Relaxed structures: amorphous SiO2/HfO2 with an oxide layer of 75% La and 25% Cs

Each slab has the added oxide between SiO2 below and HfO2 above. Learned potentials melted, quenched and relaxed it. DFT then relaxed only its middle, for up to 12 steps.

A slab (Cs2Hf24La6O106Si24), relaxed in r2SCAN:
162
Lattice="10.5 0 0 0 10.5 0 0 0 30" pbc="T T F"
O 7.79 6.24 5.364
O 4.939 6.402 5.416
O 10.41 6.859 5.354
O 6.233 4.165 5.589
O 9.533 4.225 5.695
O 2.525 7.428 5.739
O 0.733 9.463 5.726
O 2.498 0.951 5.904
Si 6.339 5.727 5.919
Si 9.263 5.832 5.947
O 10.414 1.648 6.011
O 7.831 2.153 5.986
O 5.089 1.95 6.148
Si 0.988 7.881 6.075
Si 1.001 0.464 6.352
Si 9.294 2.764 6.42
Si 6.422 2.822 6.457
Si 3.802 6.824 6.531
Si 3.625 1.691 6.816
O 2.949 3.075 7.303
O 6.349 5.993 7.526
O 4.55 7.909 7.496
O 3.467 5.588 7.564
O 9.305 6.053 7.571
O 0.857 7.606 7.677
O 1.061 4.887 7.914
O 0.977 0.293 7.958
O 3.947 0.714 8.049
O 9.174 3.035 8.044
O 6.599 3.22 8.044
O 7.126 8.416 8.001
Si 2.572 4.368 8.177
Si 5.906 7.375 8.231
Si 0.24 6.236 8.307
O 9.079 9.995 8.69
O 6.504 0.295 8.794
Si 7.905 3.385 9.021
Si 7.565 9.588 9.02
Si 4.971 0.458 9.241
Si 0.065 10.385 9.214
O 2.716 3.916 9.751
O 8.245 4.799 9.751
O 10.329 6.449 9.831
O 5.623 7.204 9.843
O 4.629 9.574 10.003
O 0.708 9.196 10.116
O 10.452 1.188 10.155
O 4.819 1.668 10.283
O 7.752 2.408 10.306
O 7.203 9.189 10.569
Si 9.084 5.811 10.735
Si 5.688 8.576 10.721
Si 2.502 3.681 11.365
O 8.1 6.82 11.456
Si 0.157 1.423 11.733
Si 1.146 9.029 11.669
O 1.347 2.563 11.813
O 2.734 9.052 11.847
Si 4.846 1.803 11.885
Si 7.78 2.581 11.93
O 10.065 5.132 11.881
O 2.166 5.174 11.919
O 3.899 3.141 12.091
O 0.71 7.578 12.291
O 5.254 8.518 12.287
O 6.394 1.785 12.423
O 9.209 1.831 12.392
O 0.541 10.427 12.39
Si 0.835 5.925 12.534
O 4.208 0.535 12.649
O 7.629 3.999 12.593
Si 3.931 9.435 12.866
La 6.75 6.054 13.193
O 0.849 5.648 14.104
Cs 8.035 9.704 14.052
O 3.648 9.138 14.375
O 8.547 6.174 14.598
O 6.023 6.936 15.086
Hf 9.863 4.82 15.174
O 0.084 2.96 15.535
Cs 0.915 8.359 15.762
O 8.116 3.788 16.125
La 4.754 8.322 16.325
La 2.244 2.273 16.412
O 3.863 3.882 16.394
O 7.692 0.985 16.669
La 5.839 2.616 16.722
O 3.107 6.779 16.76
O 4.18 0.886 16.929
O 10.27 5.753 16.854
La 7.652 6.446 16.87
O 7.413 8.73 16.933
Hf 9.245 2.229 16.955
O 0.281 0.866 17.057
Hf 3.815 5.393 17.883
O 5.57 6.516 17.891
Hf 7.487 10.156 18.316
O 9.599 3.604 18.447
O 5.429 3.963 18.514
O 9.548 9.27 18.527
O 5.482 9.373 18.499
O 2.253 1.599 18.629
O 2.014 4.367 18.564
O 2.267 9.518 18.651
Hf 0.151 5.343 18.804
Hf 4.052 0.298 18.93
Hf 0.54 0.24 18.976
O 8.923 1.202 19.011
O 6.083 1.335 18.964
O 8.76 6.426 19.214
O 3.52 6.745 19.601
O 0.705 6.98 19.804
La 5.691 7.557 20.007
Hf 9.398 8.099 20.12
Hf 5.603 2.936 20.185
Hf 2.266 2.955 20.182
Hf 2.318 8.175 20.194
Hf 9.311 2.747 20.262
O 0.559 1.652 20.447
O 3.95 1.665 20.409
O 7.608 9.139 20.38
O 0.374 4.194 20.647
O 7.498 3.671 20.665
O 3.94 4.136 20.722
O 3.967 9.337 20.678
O 0.514 9.389 20.698
O 2.239 2.896 22.332
O 5.737 2.895 22.332
O 9.238 2.895 22.333
O 2.236 8.146 22.334
O 5.738 8.146 22.335
O 9.238 8.146 22.335
O 2.239 0.171 22.528
O 5.741 0.17 22.528
O 9.238 0.17 22.533
O 2.241 5.421 22.525
O 5.738 5.42 22.529
O 9.239 5.419 22.532
Hf 0.49 4.307 22.816
Hf 3.989 4.306 22.817
Hf 7.487 4.307 22.817
Hf 0.489 9.556 22.82
Hf 3.989 9.558 22.817
Hf 7.488 9.556 22.822
Hf 2.24 1.643 23.915
Hf 5.739 1.641 23.916
Hf 9.239 1.642 23.917
Hf 2.24 6.891 23.916
Hf 5.738 6.891 23.918
Hf 9.24 6.891 23.918
O 0.489 0.494 24.343
O 3.99 0.494 24.342
O 7.488 0.494 24.347
O 0.489 2.933 24.286
O 3.988 2.935 24.288
O 7.485 2.933 24.288
O 0.492 5.742 24.341
O 3.989 5.744 24.344
O 7.487 5.745 24.342
O 0.489 8.181 24.29
O 3.985 8.185 24.287
O 7.488 8.184 24.293

A slab (Cs2Hf24La6O106Si24), relaxed in r2SCAN:
162
Lattice="10.5 0 0 0 10.5 0 0 0 30" pbc="T T F"
O 7.074 5.351 5.398
O 8.519 3.264 5.469
O 4.987 6.878 5.558
O 9.658 9.838 5.59
O 0.181 1.954 5.737
O 0.359 4.674 5.75
O 5.812 2.971 5.836
O 2.232 6.563 5.828
O 10.15 7.222 5.761
O 7.643 7.976 5.839
O 3.707 4.437 5.873
Si 6.57 6.749 6.048
Si 7.146 3.866 6.067
Si 9.993 3.36 6.161
Si 3.713 6.039 6.221
Si 0.732 6.16 6.329
Si 9.18 8.419 6.265
Si 0.029 0.477 6.389
O 3.584 1.677 6.481
Si 4.358 3.107 6.57
O 1.559 10.446 6.597
Si 2.772 0.63 7.44
O 6.54 6.491 7.637
O 7.267 3.893 7.691
O 9.779 0.637 7.834
O 9.819 3.483 7.772
O 3.912 6.239 7.825
O 9.44 8.628 7.884
O 0.684 6.24 7.959
O 3.672 9.899 8.041
O 4.418 3.445 8.14
Si 8.556 4.02 8.646
Si 5.299 6.483 8.649
O 2.139 1.494 8.668
Si 9.726 9.904 8.91
O 8.817 5.601 8.969
O 5.279 7.995 9.236
Si 10.299 6.143 9.325
Si 4.432 9.389 9.447
Si 4.653 3.804 9.654
O 0.649 9.611 9.66
O 5.367 5.3 9.798
O 5.39 0.075 10.016
Si 2.394 2.224 10.085
O 8.42 3.256 10.066
O 3.112 3.71 10.125
O 8.602 10.109 10.056
O 9.932 7.44 10.228
O 0.586 5.107 10.271
O 5.519 2.7 10.415
O 3.442 8.963 10.649
O 1.015 2.543 10.837
Si 0.318 8.612 10.909
O 3.344 1.286 10.975
Si 4.996 1.268 11.093
Si 0.773 4.045 11.46
O 1.459 7.764 11.639
Si 8.525 3.008 11.704
Si 8.614 10.278 11.721
O 8.676 1.401 11.981
Si 3.02 8.204 12.019
O 10.113 9.549 12.045
O 3.71 6.689 12.104
O 9.886 3.793 12.252
O 1.979 4.494 12.428
La 6.284 5.753 12.375
O 7.366 3.721 12.543
O 5.417 1.217 12.588
O 7.554 9.489 12.581
Si 3.134 5.452 13.127
O 2.88 9.025 13.349
O 4.515 4.68 13.435
Cs 2.2 1.43 13.771
O 9.042 7.582 14.144
O 6.399 6.896 14.181
La 0.651 8.009 14.202
O 2.352 6.141 14.331
Hf 7.429 8.671 14.621
La 6.134 1.478 14.776
O 5.732 9.762 14.801
O 8.305 0.149 15.221
Cs 9.498 4.345 15.645
O 4.202 1.173 15.994
La 5.512 5.607 16.078
O 0.863 6.594 16.064
O 3.151 4.569 16.192
Si 2.454 6.043 16.243
O 3.706 7.134 16.245
O 0.216 9.158 16.207
O 0.524 1.781 16.265
Hf 9.804 0.344 16.494
O 6.512 3.489 16.61
La 4.386 9.385 16.597
O 7.008 8.142 16.659
La 3.048 2.569 17.46
Hf 0.691 7.778 17.765
O 2.213 9.149 17.904
O 2.052 6.155 17.952
O 8.994 10.368 18.282
O 8.5 4.701 18.375
O 5.518 5.392 18.391
O 5.865 9.992 18.39
O 9.293 7.486 18.459
Hf 7.567 8.792 18.469
Hf 6.726 3.701 18.644
O 4.999 2.393 18.984
O 2.253 1.012 19.103
O 2.144 3.766 19.356
O 7.445 2.011 19.591
O 7.1 7.399 19.785
O 1.088 7.719 19.782
Hf 5.676 0.785 19.941
Hf 8.84 5.932 19.85
O 3.696 7.583 19.902
Hf 2.258 9.415 19.854
O 10.213 2.443 19.97
Hf 2.107 5.853 19.96
Hf 9.071 0.876 20.104
Hf 5.295 6.436 20.121
Hf 1.559 2.245 20.408
O 7.146 4.911 20.542
O 0.194 5.248 20.53
O 7.393 10.126 20.537
O 0.39 10.302 20.579
O 3.971 10.254 20.604
O 3.878 5.057 20.654
O 2.05 1.005 22.2
O 5.555 1.002 22.199
O 9.053 1.004 22.203
O 2.05 6.256 22.201
O 5.555 6.252 22.197
O 9.056 6.253 22.197
O 2.054 3.726 22.396
O 5.554 3.724 22.39
O 9.054 3.725 22.398
O 2.053 8.977 22.398
O 5.554 8.974 22.393
O 9.053 8.976 22.393
Hf 0.304 4.841 22.685
Hf 3.804 4.84 22.681
Hf 7.304 4.839 22.679
Hf 0.302 10.091 22.685
Hf 3.804 10.089 22.682
Hf 7.304 10.091 22.683
Hf 2.054 2.253 23.785
Hf 5.553 2.254 23.782
Hf 9.053 2.253 23.789
Hf 2.052 7.504 23.786
Hf 5.554 7.502 23.782
Hf 9.053 7.503 23.783
O 0.303 0.959 24.16
O 3.803 0.957 24.154
O 7.304 0.959 24.159
O 0.304 3.401 24.212
O 3.804 3.399 24.208
O 7.3 3.401 24.21
O 0.301 6.208 24.16
O 3.805 6.206 24.155
O 7.305 6.208 24.152
O 3.804 8.648 24.209
O 7.302 8.65 24.21
O 0.3 8.651 24.21

A slab (Cs2Hf24La6O106Si24), relaxed in r2SCAN:
162
Lattice="10.5 0 0 0 10.5 0 0 0 30" pbc="T T F"
O 1.726 0.815 5.346
O 8.563 4.352 5.399
O 4.494 1.259 5.545
O 8.873 7.211 5.479
O 9.904 9.843 5.467
O 7.326 1.817 5.67
O 9.898 2.016 5.704
O 2.766 3.223 5.727
Si 0.227 0.651 6.008
Si 2.967 1.622 6.038
O 5.592 3.574 5.951
O 6.58 5.995 6.008
Si 8.563 2.838 6.085
Si 8.208 5.837 6.055
Si 5.797 2.002 6.213
O 1.761 5.754 6.232
Si 9.53 8.482 6.294
Si 2.728 4.519 6.681
Si 5.654 4.928 6.816
O 0.451 7.987 6.848
O 4.114 5.325 6.942
Si 1.43 6.865 7.383
O 8.553 8.902 7.508
O 0.432 0.506 7.624
O 2.876 1.287 7.632
O 8.64 5.703 7.626
O 8.455 3.114 7.699
O 5.712 1.647 7.783
O 2.737 7.598 8.013
O 2.188 3.916 8.096
O 6.353 4.644 8.263
Si 7.969 4.474 8.473
Si 1.719 0.686 8.607
O 0.811 6.047 8.635
O 6.681 10.021 8.926
Si 8.082 9.222 9.005
Si 6.071 0.997 9.175
Si 1.422 4.68 9.346
O 2.208 9.792 9.272
Cs 5.338 7.288 9.478
Si 1.932 8.231 9.505
O 0.325 8.137 9.807
O 9.131 10.238 9.806
O 1.641 1.692 9.891
O 8.168 7.864 9.878
O 4.729 0.84 10.025
O 7.177 1.864 9.955
O 8.248 4.679 9.987
O 0.196 4.044 10.192
O 2.694 5.057 10.296
O 2.591 7.567 10.816
Si 9.573 7.651 10.752
Si 9.378 4.49 11.217
O 9.568 6.195 11.345
Si 9.525 10.346 11.401
Si 1.74 1.494 11.518
Si 2.955 6.1 11.532
Si 4.736 0.582 11.643
Si 7.419 1.932 11.565
O 0.46 0.503 11.796
O 8.195 3.293 11.873
O 9.521 8.795 11.944
O 3.172 0.899 12.02
O 5.204 9.632 12.038
O 8.334 0.685 12.098
O 4.429 6.313 12.062
O 5.894 1.694 12.191
O 1.653 2.829 12.437
O 10.088 4.347 12.721
O 2.004 5.525 12.729
Si 1.103 4.208 13.156
Cs 5.841 4.246 13.506
La 5.042 8.05 13.756
O 3.33 9.144 14.724
O 1.231 4.133 14.76
O 7.04 7.736 15.008
O 4.409 6.261 15.26
O 1.591 7.122 15.458
O 3.583 3.38 15.573
La 9.313 8.12 15.592
Hf 2.729 5.308 15.746
Si 2.166 8.647 15.721
O 0.912 9.718 15.666
La 1.623 1.612 15.909
O 6.453 3.856 16.309
O 8.832 6.177 16.615
O 10.19 2.217 16.721
La 6.414 6.22 16.676
Hf 4.825 3.214 17.161
O 2.795 8.649 17.252
O 1.722 4.986 17.442
La 9.997 4.471 17.501
O 8.537 9.196 17.474
O 3.347 1.691 17.711
O 4.207 4.996 17.714
La 8.218 1.39 18.161
O 6.138 2.789 18.78
O 6.745 7.035 19.007
O 6.469 10.266 19.003
O 1.387 6.897 19.13
O 1.29 10.333 19.116
Hf 2.559 8.6 19.167
Hf 2.782 5.298 19.25
Hf 7.836 8.786 19.256
O 9.547 2.714 19.394
O 1.937 3.335 19.471
Hf 2.709 1.372 19.56
O 3.889 7.153 19.727
O 8.894 0.08 19.906
O 9.858 5.158 19.942
O 3.748 10.031 19.949
O 4.423 4.808 20.395
O 9.432 8.247 20.452
Hf 5.631 6.627 20.63
Hf 5.529 0.043 20.713
O 4.279 1.846 20.692
Hf 5.771 3.305 20.665
Hf 0.318 3.444 20.673
Hf 0.205 6.749 20.731
Hf 0.09 10.143 20.727
O 6.463 8.602 21.137
O 1.185 1.48 21.156
O 6.815 5.044 21.212
O 1.588 5.164 21.217
O 1.451 8.569 21.167
O 6.795 1.578 21.251
O 0.268 3.315 22.839
O 5.518 3.315 22.845
O 0.266 6.816 22.84
O 5.516 6.817 22.845
O 0.266 10.314 22.84
O 5.515 10.316 22.846
O 2.797 3.316 23.038
O 8.045 3.316 23.042
O 2.795 6.815 23.039
O 8.043 6.819 23.043
O 2.794 10.316 23.039
O 8.043 10.317 23.042
Hf 1.683 1.566 23.323
Hf 6.932 1.567 23.331
Hf 1.684 5.064 23.323
Hf 6.933 5.066 23.329
Hf 1.682 8.565 23.323
Hf 6.93 8.567 23.332
Hf 4.269 3.314 24.429
Hf 9.521 3.315 24.427
Hf 4.266 6.814 24.429
Hf 9.519 6.816 24.426
Hf 4.266 10.315 24.43
Hf 9.519 10.315 24.427
O 0.314 1.566 24.794
O 5.563 1.565 24.802
O 0.315 5.064 24.794
O 5.563 5.065 24.799
O 0.314 8.566 24.797
O 5.562 8.566 24.804
O 3.121 1.566 24.852
O 8.374 1.567 24.855
O 3.122 5.066 24.853
O 8.375 5.068 24.854
O 3.121 8.566 24.851
O 8.374 8.568 24.855

A slab (Cs2Hf24La6O106Si24), relaxed in r2SCAN:
162
Lattice="10.5 0 0 0 10.5 0 0 0 30" pbc="T T F"
O 9.453 1.031 5.367
O 2.692 1.472 5.38
O 0.976 9.902 5.359
O 3.265 4.152 5.602
O 4.354 6.725 5.625
O 9.105 8.671 5.566
O 3.424 9.337 5.552
O 8.498 3.562 5.749
Si 9.963 10.041 5.879
O 0.69 3.065 5.998
O 5.934 4.643 6.037
Si 2.359 10.477 5.974
Si 2.338 2.895 6.13
O 8.193 6.123 6.093
Si 9.647 2.476 6.162
Si 4.397 5.188 6.24
Si 4.208 8.184 6.372
Si 7.524 4.675 6.477
Si 8.807 7.499 6.699
O 5.645 8.907 6.651
O 9.979 10.101 7.501
O 2.252 0.192 7.607
O 10.143 7.243 7.562
O 9.347 2.107 7.725
O 2.799 2.696 7.686
O 3.351 7.867 7.726
O 3.961 5.355 7.809
O 7.769 8.031 7.806
Si 6.704 9.219 7.836
O 7.481 0.161 7.853
O 7.533 4.379 8.064
Si 9.003 0.622 8.283
Si 2.952 1.328 8.551
Si 3.072 6.487 8.561
O 1.5 6.109 8.694
O 4.458 0.77 8.815
Si 0.08 6.806 9.05
O 5.861 9.077 9.217
Si 8.285 4.642 9.471
O 9.559 5.62 9.459
O 9.179 0.608 9.872
O 2.134 1.63 9.883
Si 4.997 10.226 9.98
O 8.73 3.22 10.062
O 3.614 6.482 10.091
O 0.046 7.998 10.18
O 7.219 5.289 10.482
Si 9.129 1.901 10.847
O 6.089 0.395 10.95
O 3.857 9.553 10.892
O 6.07 2.962 11.122
Si 1.477 1.397 11.327
O 1.088 10.342 11.375
O 0.056 2.18 11.528
Si 3.789 6.018 11.632
Si 0.541 8.794 11.584
Si 6.509 4.426 11.684
O 5.158 5.239 11.908
Cs 7.404 8.04 11.904
O 1.929 8.055 11.942
Si 6.434 1.618 11.955
O 8.101 1.591 12.049
O 2.658 4.977 12.19
Si 3.339 8.804 12.291
O 2.441 2.147 12.394
O 4.183 7.396 12.467
O 10.035 8.813 12.811
O 7.426 4.354 12.973
Si 2.364 3.642 13.174
O 5.847 1.498 13.393
O 3.349 9.773 13.539
O 0.892 3.82 13.803
La 9.076 3.084 14.104
O 3.421 3.521 14.367
Cs 5.191 5.806 14.812
La 4.137 1.173 14.866
O 9.058 0.845 14.983
La 0.201 9.624 15.148
O 9.518 4.978 15.322
La 1.236 5.071 15.95
O 1.637 7.617 15.86
O 1.729 0.686 16.006
O 6.061 0.995 16.308
O 8.012 3.041 16.414
Hf 7.966 1.059 16.704
O 3.439 2.301 17.035
Hf 8.531 5.017 17.034
O 6.903 6.032 16.964
O 4.695 7.859 16.978
Si 1.941 1.728 17.255
O 9.648 10.152 17.31
Hf 2.838 7.551 17.408
O 0.774 2.866 17.461
O 2.915 5.634 17.498
O 10.075 6.25 17.623
La 5.49 2.706 18.243
Hf 5.724 6.863 18.401
O 1.87 0.868 18.694
O 7.342 1.385 18.697
O 8.68 4.157 18.85
O 6.959 8.22 18.889
O 1.573 8.392 18.854
Hf 0.172 10.058 19.006
O 5.867 4.902 19.206
O 0.962 4.874 19.432
Hf 0.094 6.71 19.511
O 3.915 7.187 19.548
Hf 10.443 3.161 19.613
O 9.787 1.145 19.766
O 3.901 2.648 19.903
O 9.643 8.625 19.88
La 3.112 4.857 20.301
O 8.985 6.292 20.53
O 3.946 10.087 20.546
Hf 2.788 1.194 20.625
Hf 7.926 1.426 20.632
Hf 7.584 4.727 20.565
Hf 7.818 8.18 20.632
Hf 2.794 8.492 20.655
O 1.425 2.822 21.014
O 6.573 2.94 21.028
O 9.083 3.21 21.05
O 1.365 10.046 21.004
O 6.574 6.562 21.123
O 1.527 6.786 21.061
O 7.137 10.076 21.087
O 2.619 1.3 22.737
O 7.87 1.3 22.739
O 2.619 4.794 22.735
O 7.868 4.796 22.74
O 2.617 8.299 22.732
O 7.866 8.298 22.738
O 0.091 1.303 22.933
O 5.341 1.295 22.927
O 0.089 4.798 22.931
O 5.34 4.792 22.932
O 0.089 8.299 22.933
O 5.339 8.294 22.929
Hf 6.458 3.045 23.22
Hf 1.208 3.051 23.221
Hf 1.203 6.548 23.216
Hf 6.454 6.544 23.22
Hf 6.456 10.046 23.22
Hf 1.205 10.05 23.219
Hf 3.873 1.294 24.32
Hf 9.122 1.3 24.324
Hf 3.87 4.792 24.321
Hf 9.121 4.797 24.324
Hf 3.868 8.293 24.318
Hf 9.118 8.297 24.323
O 2.578 3.048 24.696
O 5.02 3.041 24.745
O 7.827 3.048 24.697
O 10.27 3.051 24.75
O 2.574 6.549 24.688
O 5.015 6.542 24.744
O 10.266 6.547 24.745
O 7.823 6.551 24.695
O 2.575 10.045 24.692
O 5.017 10.044 24.742
O 7.824 10.048 24.695
O 10.266 10.05 24.744

A slab (Cs2Hf24La6O106Si24), relaxed in r2SCAN:
162
Lattice="10.5 0 0 0 10.5 0 0 0 30" pbc="T T F"
O 9.097 1.572 5.352
O 8.231 4.339 5.44
O 7.171 6.848 5.442
O 8.261 9.441 5.498
O 0.413 10.182 5.741
Si 9.341 0.075 6.003
Si 8.939 3.014 6.144
O 5.529 4.785 6.112
Si 7.1 5.345 6.122
Si 7.196 8.347 6.13
O 5.653 8.899 6.148
O 3.192 10.084 6.093
O 5.599 0.946 6.326
O 2.897 3.779 6.565
O 10.487 3.394 6.655
Si 4.717 10.113 6.713
Si 1.708 10.411 6.725
O 1.726 1.472 7.163
O 7.702 2.66 7.167
Si 1.526 3.075 7.229
Si 4.393 4.19 7.171
Si 6.295 1.896 7.465
O 9.164 0.213 7.621
O 7.541 5.536 7.682
O 7.702 8.119 7.659
O 5.116 2.912 7.867
O 1.435 9.415 7.981
O 4.487 10.1 8.322
O 4.138 5.215 8.404
Si 7.386 6.855 8.626
O 6.744 0.899 8.656
O 1.603 3.578 8.762
Si 8.28 0.438 8.941
O 5.848 6.997 9.125
Si 1.427 9.524 9.648
O 9.014 1.658 9.69
Si 5.034 5.667 9.675
O 8.313 6.642 9.922
Si 4.432 10.351 9.891
O 6.13 4.447 10.003
O 8.093 9.703 9.989
O 0.739 0.435 10.092
O 2.989 9.708 10.215
O 4.568 1.365 10.435
Si 1.546 3.84 10.369
O 0.861 8.365 10.542
Si 10.224 1.485 10.741
O 5.478 9.393 10.707
O 2.998 3.396 10.933
O 1.139 5.3 10.926
O 0.44 2.861 11.01
O 4.225 6.046 10.96
Si 7.022 9.498 11.21
Si 6.609 4.03 11.493
Si 8.116 6.648 11.529
Si 4.091 2.436 11.572
O 7.739 2.881 11.713
O 7.506 8.124 11.936
La 3.275 7.839 11.958
O 7.193 5.433 12.115
O 7.055 0.279 12.195
O 9.53 0.972 12.155
O 5.306 3.337 12.22
O 9.568 6.558 12.198
Si 0.53 5.71 12.433
Si 8.035 1.54 12.623
O 3.609 1.62 12.875
La 10.411 8.906 12.942
O 2.072 9.86 12.882
O 1.397 6.978 12.994
O 0.375 4.567 13.471
Si 2.555 0.637 13.709
O 4.539 8.091 13.814
O 7.754 1.804 14.163
O 1.387 1.474 14.378
O 9.163 8.779 14.754
O 3.585 0.223 14.931
La 5.558 1.664 15.073
Cs 8.777 4.481 15.317
Cs 2.557 5.155 15.461
Hf 4.288 8.737 15.577
O 2.238 8.048 15.829
O 5.913 10.053 16.104
La 1.911 1.536 16.617
O 4.998 3.121 16.601
La 8.254 9.456 16.551
O 5.016 7.303 16.772
O 0.361 3.161 16.922
O 0.553 9.923 17.008
Si 1.819 8.886 17.119
O 3.15 9.764 17.415
O 8.792 0.737 18.314
O 3.62 1.778 18.42
O 6.622 4.878 18.535
O 6.868 8.326 18.509
O 9.316 5.165 18.625
Hf 5.52 6.654 18.576
O 1.516 8.125 18.557
La 5.19 10.148 18.628
O 6.371 1.66 18.694
Hf 5.135 3.268 18.672
O 9.451 8.385 18.688
Hf 0.073 3.466 18.805
O 1.343 5.087 18.758
O 0.986 1.495 18.906
O 4.086 5.178 18.853
Hf 10.345 10.268 19.083
Hf 0.004 6.683 19.242
O 4.246 7.83 19.585
O 8.999 3.05 20.035
Hf 7.76 1.406 20.138
Hf 2.623 1.552 20.196
Hf 7.839 4.883 20.174
Hf 2.681 4.867 20.261
Hf 7.919 8.437 20.263
Hf 2.649 8.611 20.325
O 3.84 3.196 20.428
O 3.679 10.344 20.384
O 1.3 3.325 20.64
O 6.577 6.652 20.586
O 6.558 10.14 20.648
O 9.047 10.196 20.601
O 6.562 3.274 20.688
O 1.515 6.744 20.718
O 9.142 6.704 20.656
O 1.206 10.121 20.66
O 2.457 1.463 22.345
O 2.459 4.967 22.346
O 7.709 1.471 22.352
O 7.709 4.961 22.352
O 2.458 8.465 22.35
O 7.708 8.465 22.351
O 5.181 1.466 22.541
O 10.43 1.465 22.541
O 5.181 4.964 22.545
O 10.431 4.966 22.543
O 5.182 8.465 22.546
O 10.43 8.466 22.544
Hf 1.045 3.216 22.827
Hf 6.298 3.215 22.837
Hf 1.046 6.716 22.833
Hf 6.295 6.714 22.835
Hf 1.046 10.216 22.831
Hf 6.296 10.217 22.832
Hf 3.709 1.464 23.93
Hf 8.961 1.465 23.935
Hf 3.709 4.963 23.933
Hf 8.961 4.964 23.936
Hf 3.71 8.464 23.934
Hf 8.96 8.465 23.935
O 2.415 3.216 24.3
O 7.666 3.218 24.315
O 2.415 6.716 24.308
O 7.666 6.716 24.308
O 2.415 10.219 24.305
O 7.666 10.219 24.305
O 4.856 3.213 24.359
O 10.109 3.214 24.356
O 4.857 6.714 24.359
O 10.107 6.715 24.359
O 4.856 10.215 24.356
O 10.107 10.215 24.359

A slab (Cs2Hf24La6O106Si24), relaxed in r2SCAN:
162
Lattice="10.5 0 0 0 10.5 0 0 0 30" pbc="T T F"
O 4.413 2.258 5.328
O 3.94 5.146 5.378
O 2.058 3.404 5.517
O 4.41 7.723 5.632
O 5.436 10.142 5.719
O 2.868 0.084 5.789
O 1.858 6.798 5.787
O 9.622 7.086 5.836
Si 3.628 3.621 5.862
O 0.536 1.276 6.025
O 7.02 7.79 5.994
Si 4.308 0.776 6.077
Si 3.434 6.524 6.114
O 0.703 9.109 6.206
Si 5.616 8.594 6.283
Si 0.883 2.815 6.446
O 10.113 3.799 6.357
O 7.891 5.193 6.467
Si 0.564 7.515 6.464
Si 1.424 10.497 6.525
Si 8.194 6.815 6.588
Si 8.693 3.921 7.131
O 8.135 2.381 7.179
O 3.928 3.719 7.451
O 4.317 1.161 7.668
O 3.536 6.479 7.724
O 5.439 8.671 7.9
O 1.507 2.741 7.962
O 1.609 0.13 8.147
O 0.491 7.145 8.06
O 6.822 0.281 8.196
O 8.406 7.182 8.168
Si 4.563 2.6 8.405
Si 7.302 1.797 8.463
O 6.127 2.892 8.503
O 8.848 4.271 8.691
Si 1.221 1.483 8.949
O 10.125 1.4 9.062
O 5.79 5.698 9.058
Si 4.296 6.124 9.064
Si 9.74 7.282 9.107
Si 6.03 9.64 9.05
O 9.694 8.74 9.835
O 4.002 2.868 9.89
O 7.854 1.818 10.001
O 4.819 10.246 9.974
O 6.884 8.783 10.14
O 9.907 6.074 10.192
Si 9.128 4.624 10.251
O 1.909 1.491 10.393
Si 9.411 1.8 10.445
O 3.648 6.2 10.483
O 9.918 3.289 10.864
Si 3.068 2.369 11.135
O 7.924 4.813 11.257
Si 9.819 9.43 11.306
O 9.708 0.56 11.434
La 5.813 5.399 11.512
Si 4.492 10.288 11.574
Si 6.957 8.765 11.772
O 0.705 8.892 11.855
O 4.052 1.31 11.966
O 3.38 9.226 12.017
O 2.529 3.494 12.07
O 8.518 8.947 12.187
O 5.968 10.007 12.298
O 6.385 7.491 12.546
Si 2 8.79 12.845
O 5.085 4.301 13.374
O 2.111 7.293 13.364
La 2.909 5.145 13.647
Cs 9.504 6.197 13.805
O 1.703 9.877 13.991
La 5.327 2.184 14.34
O 4.414 0.069 14.718
La 5.649 8.607 14.867
O 3.081 2.483 15.325
Hf 2.498 0.484 15.407
O 7.282 2.197 15.369
O 1.415 5.038 15.425
O 4.311 6.92 15.353
O 7.85 7.65 15.72
O 0.76 1.503 15.997
Hf 1.505 3.361 16.527
La 8.903 1.474 16.613
O 6.907 9.795 16.787
La 2.711 6.808 16.856
Cs 6.286 4.871 16.969
Si 8.02 8.597 16.982
O 2.786 9.858 16.956
O 9.893 3.691 17.099
O 3.125 4.354 17.284
O 9.554 9.258 17.253
O 1.349 8.283 18.42
O 7.571 8.095 18.455
Si 0.011 9.226 18.605
O 7.918 0.757 18.731
O 4.623 8.644 18.676
O 0.758 0.171 18.845
O 4.654 0.67 18.823
O 1.348 3.059 18.752
O 8.299 5.613 18.789
O 1.116 5.754 18.815
O 4.148 6.097 18.773
Hf 9.924 4.584 18.899
Hf 2.993 9.839 18.977
Hf 6.326 9.828 19.006
Hf 2.829 4.586 19.254
O 9.87 8.43 19.882
O 6.394 2.975 19.968
O 9.632 3.058 20.127
Hf 7.954 6.973 20.25
Hf 0.898 1.676 20.297
Hf 4.651 7.269 20.336
Hf 8.011 1.846 20.389
Hf 4.793 1.926 20.395
Hf 1.109 7.175 20.372
O 3.327 3.196 20.476
O 2.813 8.399 20.482
O 6.381 8.441 20.515
O 2.695 0.638 20.662
O 6.358 0.511 20.843
O 6.287 5.946 20.807
O 9.873 5.947 20.817
O 9.778 0.668 20.907
O 2.71 5.874 20.885
O 1.055 1.777 22.474
O 4.557 1.775 22.471
O 8.057 1.775 22.472
O 1.056 7.028 22.481
O 4.555 7.026 22.476
O 8.06 7.024 22.479
O 1.058 4.502 22.674
O 4.557 4.501 22.672
O 8.059 4.5 22.672
O 1.058 9.75 22.671
O 4.559 9.749 22.669
O 8.062 9.748 22.671
Hf 2.808 0.364 22.956
Hf 6.311 0.362 22.956
Hf 9.809 0.364 22.958
Hf 2.808 5.616 22.964
Hf 6.309 5.613 22.962
Hf 9.808 5.616 22.965
Hf 1.057 3.028 24.06
Hf 4.557 3.026 24.057
Hf 8.058 3.026 24.058
Hf 1.058 8.28 24.064
Hf 4.559 8.279 24.06
Hf 8.06 8.278 24.062
O 2.81 1.733 24.427
O 6.308 1.734 24.425
O 9.805 1.732 24.43
O 2.813 6.984 24.436
O 6.306 6.985 24.431
O 9.806 6.983 24.44
O 2.807 4.174 24.487
O 6.308 4.174 24.485
O 9.808 4.173 24.488
O 2.808 9.426 24.484
O 6.31 9.426 24.483
O 9.81 9.425 24.487
